Relaxed surfaces of KTi5Se8 (C2/m)

Miller indices refer to the conventional cell with roughly a = 18.9 Å, b = 3.6 Å, c = 9.1 Å, beta = 104.2°. A slab's termination, or an adsorbate's site, needn't be the most stable one. Unless it was free, the lattice is the bulk crystal's, which may come from another functional.

A (20-1) slab (4 K, 32 Se and 20 Ti atoms), relaxed in r2SCAN:
56
Lattice="7.3121 0 0 -1.828 11.4118 0 0 0 30.2858" pbc="T T F"
K 5.481 11.26 8.264
Se 0.001 8.513 8.809
Se 3.657 8.513 8.81
Se -0.002 4.984 9.103
Se 3.66 4.986 9.105
Ti 1.829 6.835 9.358
Ti 5.485 6.838 9.365
Se 1.828 1.936 10.159
Se 5.486 1.94 10.175
Ti 1.83 4.305 10.977
Ti 5.485 4.322 10.977
Se 1.828 10.532 11.242
Se 5.486 10.491 11.317
Ti 0.056 8.729 11.495
Ti 3.603 8.731 11.496
Se 1.83 6.87 11.771
Se 5.485 6.904 11.755
Ti 0.007 1.703 11.943
Ti 3.651 1.693 11.926
Se 0.001 4.064 12.747
Se 3.658 4.055 12.744
Se 1.83 1.022 13.805
Se 5.484 1.021 13.809
Ti 1.832 10.493 13.768
Ti 5.481 10.488 13.806
Se 0.006 8.748 14.09
Se 3.651 8.745 14.091
K 5.485 5.981 15.129
K 1.827 5.977 15.155
Se -0.006 3.212 16.195
Se 3.661 3.213 16.194
Ti 1.83 1.471 16.48
Ti 5.481 1.466 16.517
Se 1.829 10.938 16.476
Se 5.482 10.937 16.481
Se -0.001 7.894 17.536
Se 3.654 7.905 17.54
Ti -0.005 10.256 18.342
Ti 3.659 10.266 18.359
Se 1.828 5.055 18.529
Se 5.482 5.089 18.513
Ti -0.055 3.231 18.79
Ti 3.709 3.228 18.789
Se 5.484 1.427 19.042
Se 1.826 1.468 18.968
Ti 1.826 7.638 19.307
Ti 5.482 7.654 19.306
Se 1.826 10.02 20.111
Se 5.484 10.023 20.125
Ti 1.828 5.122 20.92
Ti 5.482 5.126 20.927
Se 0.002 6.975 21.181
Se 3.652 6.974 21.179
Se -0.001 3.448 21.476
Se 3.655 3.446 21.475
K 1.83 0.7 22.02

A (20-1) slab (2 K, 16 Se and 10 Ti atoms, net moment 0.7 μB), relaxed in r2SCAN with the first 9 atoms held:
28
Lattice="3.6561 0 0 -1.828 11.4118 0 0 0 29.2141" pbc="T T F"
Ti 0 1.695 11.943
Se 0 4.07 12.743
Se 1.828 1.029 13.811
Ti 1.828 10.495 13.802
Se 0 8.745 14.071
K 1.828 5.979 15.143
Se 0 3.214 16.215
Ti 1.828 1.464 16.484
Se 1.828 10.93 16.475
K 1.828 11.234 8.372
Se 0 8.537 8.74
Se 0 4.987 9.08
Ti 1.828 6.826 9.32
Se 1.828 1.928 10.13
Ti 1.828 4.311 10.967
Se 1.828 10.496 11.317
Ti 0 8.694 11.468
Se 1.828 6.879 11.737
Se 0 7.881 17.523
Ti 0 10.24 18.356
Se 1.828 5.036 18.522
Ti 0 3.163 18.78
Se 1.828 1.411 19.022
Ti 1.828 7.616 19.299
Se 1.828 9.999 20.077
Ti 1.828 5.091 20.913
Se 0 6.967 21.168
Se 0 3.447 21.434
